Relaxed structures: P4/mbm YB4(110) on Fm-3m CaF2(111)

2 cells of YB4(110) on 6 of CaF2(111), with [001] along [10-1]; the film is strained by −0.7% and −4.4% in the plane and +0.8% along its normal. The learned potential PET-MAD placed the film on the substrate, for up to three pairs of terminations. DFT then relaxed up to 6 Å on each side of the interface, with the rest of the substrate held and the rest of the film rigid, and the same atoms of each slab alone.

The interface (96 B, 36 Ca, 72 F and 24 Y atoms), relaxed in r2SCAN+rVV10:
228
Lattice="3.8374 0 0 0 19.9395 0 0 0 48" pbc="T T F"
F 0.004 0.002 7.22
F 1.923 3.325 7.22
F 0.004 6.649 7.22
F 1.923 9.972 7.22
F 0.004 13.295 7.22
F 1.923 16.618 7.22
Ca 1.921 1.106 8.029
Ca 0.002 4.429 8.029
Ca 1.921 7.752 8.029
Ca 0.002 11.076 8.029
Ca 1.921 14.399 8.029
Ca 0.002 17.722 8.029
F 0.004 2.216 8.82
F 1.923 5.539 8.82
F 0.004 8.862 8.82
F 1.923 12.185 8.82
F 0.004 15.509 8.82
F 1.923 18.832 8.82
F 1.919 1.107 10.362
F 0 4.431 10.362
F 1.919 7.754 10.362
F 0 11.077 10.362
F 1.919 14.4 10.362
F 0 17.724 10.362
Ca 3.834 2.215 11.146
Ca 1.915 5.538 11.146
Ca 3.834 8.861 11.146
Ca 1.915 12.185 11.146
Ca 3.834 15.508 11.146
Ca 1.915 18.831 11.146
F 0 -0.002 11.934
F 1.919 3.322 11.934
F 0 6.645 11.934
F 1.919 9.968 11.934
F 0 13.291 11.934
F 1.919 16.615 11.934
F 0 2.216 13.506
F 1.919 5.539 13.506
F 0 8.862 13.506
F 1.919 12.185 13.506
F 0 15.508 13.506
F 1.919 18.832 13.506
Ca 0 0 14.289
Ca 1.919 3.323 14.289
Ca 0 6.646 14.289
Ca 1.919 9.97 14.289
Ca 0 13.293 14.289
Ca 1.919 16.616 14.289
F 1.919 1.108 15.072
F 0 4.431 15.072
F 1.919 7.754 15.072
F 0 11.077 15.072
F 1.919 14.401 15.072
F 0 17.724 15.072
F 0 0 16.639
F 1.919 3.323 16.639
F 0 6.646 16.639
F 1.919 9.97 16.639
F 0 13.293 16.639
F 1.919 16.616 16.639
Ca 1.919 1.108 17.422
Ca 0 4.431 17.422
Ca 1.919 7.754 17.422
Ca 0 11.077 17.422
Ca 1.919 14.401 17.422
Ca 0 17.724 17.422
F 0 2.216 18.206
F 1.919 5.539 18.206
F 0 8.862 18.206
F 1.919 12.185 18.206
F 0 15.508 18.206
F 1.919 18.832 18.206
F 3.812 4.437 19.75
F 1.883 1.105 19.781
F 1.927 7.761 19.797
F 0.039 11.074 19.78
F 1.946 14.407 19.75
F 3.832 17.73 19.797
Ca 1.896 5.536 20.547
Ca 1.966 12.203 20.549
Ca 0.025 15.507 20.548
Ca 3.793 2.236 20.552
Ca 0.035 8.864 20.584
Ca 1.889 18.832 20.582
F 1.866 3.367 21.316
F 0.055 13.336 21.313
F 3.78 0.028 21.372
F 3.81 6.584 21.357
F 1.984 10.001 21.376
F 1.949 16.552 21.36
F 3.758 2.399 22.854
F 0.173 8.706 22.888
F 2.002 12.373 22.851
F 1.762 18.675 22.886
F 1.877 5.57 22.99
F 0.048 15.538 22.993
Ca 3.809 0.069 23.689
Ca 1.801 3.269 23.687
Ca 0.012 6.613 23.706
Ca 1.952 10.04 23.701
Ca 0.119 13.241 23.672
Ca 1.909 16.587 23.718
F 1.892 1.085 23.995
F 0.031 11.06 24
F 3.575 4.463 24.665
F 2.254 7.942 24.699
F 2.199 14.431 24.676
F 3.533 17.905 24.691
B 1.066 2.169 26.949
Y 2.977 4.475 26.93
Y 2.838 8.2 26.936
Y 2.845 14.453 26.933
Y 2.984 18.169 26.937
B 1.008 0.6 26.983
B 0.978 10.562 26.978
B 0.92 12.128 26.958
B 0.969 6.349 27.7
B 1.012 16.321 27.698
B 1.014 3.217 28.223
B 0.955 9.479 28.216
B 0.972 13.19 28.219
B 1.031 19.451 28.216
B 1.009 4.947 28.641
B 0.963 7.754 28.639
B 0.976 14.917 28.639
B 1.023 17.725 28.64
Y 2.942 1.366 28.727
Y 2.881 11.336 28.727
B 2.146 3.86 29.355
B 3.71 3.856 29.355
B 2.104 8.842 29.352
B 3.667 8.842 29.358
B 2.114 13.827 29.354
B 3.678 13.831 29.354
B 2.157 18.813 29.358
B 3.72 18.813 29.353
Y 2.909 6.351 30.033
Y 2.915 16.321 30.033
B 1.008 2.8 30.09
B 0.973 9.9 30.091
B 0.978 12.771 30.089
B 1.014 19.871 30.091
B 1.002 4.532 30.455
B 0.974 8.17 30.455
B 0.984 14.502 30.454
B 1.012 18.14 30.455
B 1.004 1.366 31.016
B 0.982 11.336 31.015
Y 2.919 3.227 31.869
B 0.995 5.476 31.89
B 0.991 7.226 31.89
Y 2.902 9.474 31.866
Y 2.905 13.198 31.867
B 0.992 15.446 31.89
B 0.997 17.195 31.89
Y 2.923 19.444 31.866
B 0.994 1.366 32.768
B 0.994 11.336 32.768
B 0.993 4.537 33.323
B 0.994 8.165 33.324
B 0.993 14.507 33.323
B 0.994 18.135 33.324
B 0.993 2.793 33.715
Y 2.913 6.353 33.738
B 0.994 9.91 33.715
B 0.993 12.762 33.715
Y 2.913 16.323 33.738
B 0.994 19.88 33.715
B 2.127 3.859 34.413
B 3.696 3.859 34.413
B 2.129 8.844 34.413
B 3.697 8.844 34.413
B 2.127 13.829 34.413
B 3.696 13.829 34.413
B 2.129 18.814 34.413
B 3.697 18.814 34.413
Y 2.913 1.367 35.087
B 0.994 4.923 35.112
B 0.993 7.779 35.112
Y 2.913 11.337 35.087
B 0.994 14.893 35.112
B 0.993 17.749 35.112
B 0.993 3.181 35.503
B 0.995 9.521 35.503
B 0.993 13.151 35.503
B 0.995 19.491 35.503
B 0.99 6.351 36.047
B 0.99 16.321 36.047
B 0.99 0.485 36.95
B 0.992 2.249 36.949
B 0.99 10.454 36.95
B 0.992 12.218 36.949
Y 2.911 4.507 36.965
Y 2.91 8.191 36.966
Y 2.911 14.477 36.965
Y 2.91 18.161 36.966
B 0.991 6.35 37.799
B 0.991 16.319 37.799
B 0.991 3.214 38.373
B 0.99 9.489 38.374
B 0.991 13.184 38.373
B 0.99 19.458 38.374
B 0.991 4.946 38.739
B 0.99 7.754 38.741
B 0.991 14.916 38.739
B 0.99 17.724 38.741
Y 2.909 1.368 38.816
Y 2.909 11.338 38.816
B 2.129 3.913 39.48
B 3.69 3.914 39.481
B 2.128 8.789 39.481
B 3.69 8.789 39.482
B 2.129 13.882 39.48
B 3.69 13.884 39.481
B 2.128 18.758 39.481
B 3.69 18.759 39.482
B 0.989 2.882 40.219
B 0.992 9.819 40.221
B 0.989 12.852 40.219
B 0.992 19.789 40.221
Y 2.906 6.35 40.266
Y 2.906 16.32 40.266
B 0.992 4.613 40.513
B 0.99 8.091 40.517
B 0.992 14.583 40.513
B 0.99 18.061 40.517
B 0.992 1.366 40.687
B 0.992 11.335 40.687

The strained slab of P4/mbm YB4(110) alone (96 B and 24 Y atoms), relaxed in r2SCAN+rVV10:
120
Lattice="3.8374 0 0 0 19.9395 0 0 0 26.88" pbc="T T F"
B 1.004 0.621 6.623
B 1.004 2.169 6.623
Y 2.923 4.503 6.585
Y 2.923 8.258 6.585
B 1.004 10.59 6.623
B 1.004 12.139 6.623
Y 2.923 14.473 6.585
Y 2.923 18.228 6.585
B 1.002 6.38 7.332
B 1.002 16.35 7.332
B 1.004 3.255 7.843
B 1.004 9.505 7.844
B 1.004 13.225 7.843
B 1.004 19.474 7.844
B 1.004 4.979 8.26
B 1.004 7.781 8.261
B 1.004 14.948 8.26
B 1.004 17.751 8.261
Y 2.923 1.395 8.368
Y 2.923 11.365 8.368
B 2.142 3.893 8.979
B 3.704 3.893 8.979
B 2.142 8.866 8.979
B 3.704 8.866 8.979
B 2.142 13.863 8.979
B 3.704 13.863 8.979
B 2.142 18.836 8.979
B 3.704 18.836 8.979
Y 2.923 6.38 9.648
Y 2.923 16.35 9.648
B 1.004 2.834 9.715
B 1.004 9.926 9.715
B 1.004 12.804 9.715
B 1.004 19.896 9.715
B 1.004 4.561 10.081
B 1.004 8.199 10.081
B 1.004 14.531 10.081
B 1.004 18.168 10.081
B 1.004 1.395 10.633
B 1.004 11.365 10.633
Y 2.923 3.258 11.481
B 1.003 5.507 11.513
B 1.004 7.253 11.513
Y 2.924 9.501 11.481
Y 2.923 13.228 11.481
B 1.003 15.477 11.513
B 1.004 17.223 11.513
Y 2.924 19.471 11.481
B 1.004 1.395 12.389
B 1.004 11.365 12.389
B 1.004 4.565 12.943
B 1.005 8.194 12.944
B 1.004 14.535 12.943
B 1.005 18.164 12.944
B 1.004 2.821 13.335
B 1.005 9.938 13.335
B 1.004 12.791 13.335
B 1.005 19.908 13.335
Y 2.924 6.381 13.359
Y 2.924 16.351 13.359
B 2.138 3.887 14.033
B 3.707 3.887 14.033
B 2.139 8.872 14.033
B 3.708 8.873 14.034
B 2.138 13.857 14.033
B 3.707 13.857 14.033
B 2.139 18.842 14.033
B 3.708 18.842 14.034
Y 2.923 1.396 14.708
B 1.005 4.952 14.732
B 1.004 7.808 14.733
Y 2.923 11.366 14.708
B 1.005 14.921 14.732
B 1.004 17.777 14.733
B 1.004 3.21 15.124
B 1.006 9.55 15.123
B 1.004 13.179 15.124
B 1.006 19.52 15.123
B 1 6.38 15.668
B 1 16.35 15.668
B 1.001 0.513 16.57
B 1.002 2.277 16.569
Y 2.922 4.535 16.585
Y 2.921 8.219 16.587
B 1.001 10.483 16.57
B 1.002 12.247 16.569
Y 2.922 14.505 16.585
Y 2.921 18.189 16.587
B 1.002 6.378 17.419
B 1.002 16.348 17.419
B 1.002 3.242 17.994
B 1.001 9.517 17.994
B 1.002 13.212 17.994
B 1.001 19.487 17.994
Y 2.919 1.397 18.436
B 1.002 4.974 18.359
B 1.001 7.782 18.361
Y 2.919 11.366 18.436
B 1.002 14.944 18.359
B 1.001 17.752 18.361
B 2.14 3.941 19.101
B 3.701 3.942 19.102
B 2.139 8.817 19.101
B 3.701 8.817 19.102
B 2.14 13.911 19.101
B 3.701 13.912 19.102
B 2.139 18.787 19.101
B 3.701 18.787 19.102
B 1 2.91 19.839
B 1.002 9.847 19.841
B 1 12.88 19.839
B 1.002 19.817 19.841
Y 2.917 6.379 19.887
Y 2.917 16.348 19.887
B 1.002 4.642 20.134
B 1.001 8.119 20.137
B 1.002 14.611 20.134
B 1.001 18.089 20.137
B 1.003 1.394 20.308
B 1.003 11.364 20.308

The strained slab of P4/mbm YB4(110) alone (96 B and 24 Y atoms), relaxed in r2SCAN+rVV10:
120
Lattice="3.8374 0 0 0 19.9395 0 0 0 26.88" pbc="T T F"
B 0.969 9.916 6.588
B 0.969 19.886 6.588
B 0.969 3.188 6.711
B 0.969 6.675 6.712
B 0.969 13.158 6.711
B 0.969 16.645 6.712
Y 2.888 4.932 6.834
Y 2.888 14.902 6.833
B 0.969 1.457 7.051
B 0.969 8.406 7.05
B 0.969 11.427 7.051
B 0.969 18.376 7.05
B 2.109 2.516 7.756
B 3.666 2.516 7.756
B 2.109 7.347 7.757
B 3.666 7.347 7.757
B 2.109 12.486 7.756
B 3.666 12.486 7.756
B 2.109 17.317 7.757
B 3.666 17.317 7.757
B 0.969 3.525 8.53
B 0.969 6.338 8.53
Y 2.887 9.917 8.481
B 0.969 13.495 8.53
B 0.969 16.308 8.53
Y 2.887 19.887 8.481
B 0.969 1.794 8.867
B 0.969 8.07 8.867
B 0.969 11.764 8.867
B 0.969 18.039 8.867
B 0.969 4.932 9.484
B 0.969 14.901 9.484
B 0.969 0.825 10.308
Y 2.888 3.108 10.308
Y 2.887 6.756 10.309
B 0.969 9.039 10.308
B 0.969 10.795 10.308
Y 2.888 13.078 10.308
Y 2.887 16.725 10.309
B 0.969 19.009 10.308
B 0.969 4.932 11.208
B 0.969 14.901 11.208
B 0.969 1.761 11.758
B 0.968 8.102 11.757
B 0.969 11.731 11.758
B 0.968 18.072 11.757
B 0.969 3.505 12.149
B 0.968 6.358 12.149
B 0.969 13.475 12.149
B 0.968 16.328 12.149
Y 2.888 9.918 12.172
Y 2.888 19.888 12.172
B 2.104 2.439 12.847
B 3.672 2.44 12.847
B 2.102 7.424 12.847
B 3.671 7.424 12.847
B 2.104 12.409 12.847
B 3.672 12.409 12.847
B 2.102 17.394 12.847
B 3.671 17.394 12.847
B 0.968 1.375 13.546
Y 2.888 4.933 13.522
B 0.969 8.489 13.546
B 0.968 11.345 13.546
Y 2.888 14.902 13.522
B 0.969 18.458 13.546
B 0.97 3.117 13.937
B 0.968 6.746 13.938
B 0.97 13.087 13.937
B 0.968 16.716 13.938
B 0.968 9.917 14.491
B 0.968 19.887 14.491
Y 2.886 1.768 15.378
B 0.967 4.041 15.377
B 0.97 5.823 15.377
Y 2.888 8.097 15.376
Y 2.886 11.738 15.378
B 0.967 14.011 15.377
B 0.97 15.793 15.377
Y 2.888 18.067 15.376
B 0.968 9.918 16.266
B 0.968 19.887 16.266
B 0.968 3.119 16.806
B 0.97 6.747 16.807
B 0.968 13.088 16.806
B 0.97 16.717 16.807
B 0.968 1.381 17.182
B 0.969 8.485 17.181
B 0.968 11.351 17.182
B 0.969 18.455 17.181
Y 2.89 4.934 17.265
Y 2.89 14.904 17.265
B 2.106 2.442 17.895
B 3.666 2.442 17.894
B 2.109 7.424 17.894
B 3.668 7.425 17.894
B 2.106 12.412 17.895
B 3.666 12.411 17.894
B 2.109 17.394 17.894
B 3.668 17.395 17.894
Y 2.887 9.917 18.526
Y 2.887 19.887 18.526
B 0.967 3.525 18.618
B 0.968 6.341 18.617
B 0.967 13.495 18.618
B 0.968 16.311 18.617
B 0.965 1.788 19.02
B 0.968 8.077 19.02
B 0.965 11.758 19.02
B 0.968 18.046 19.02
B 0.952 4.933 19.532
B 0.952 14.903 19.532
B 0.963 0.736 20.284
Y 2.886 3.044 20.305
Y 2.89 6.826 20.307
B 0.966 9.131 20.28
B 0.963 10.706 20.284
Y 2.886 13.014 20.305
Y 2.89 16.795 20.307
B 0.966 19.101 20.28
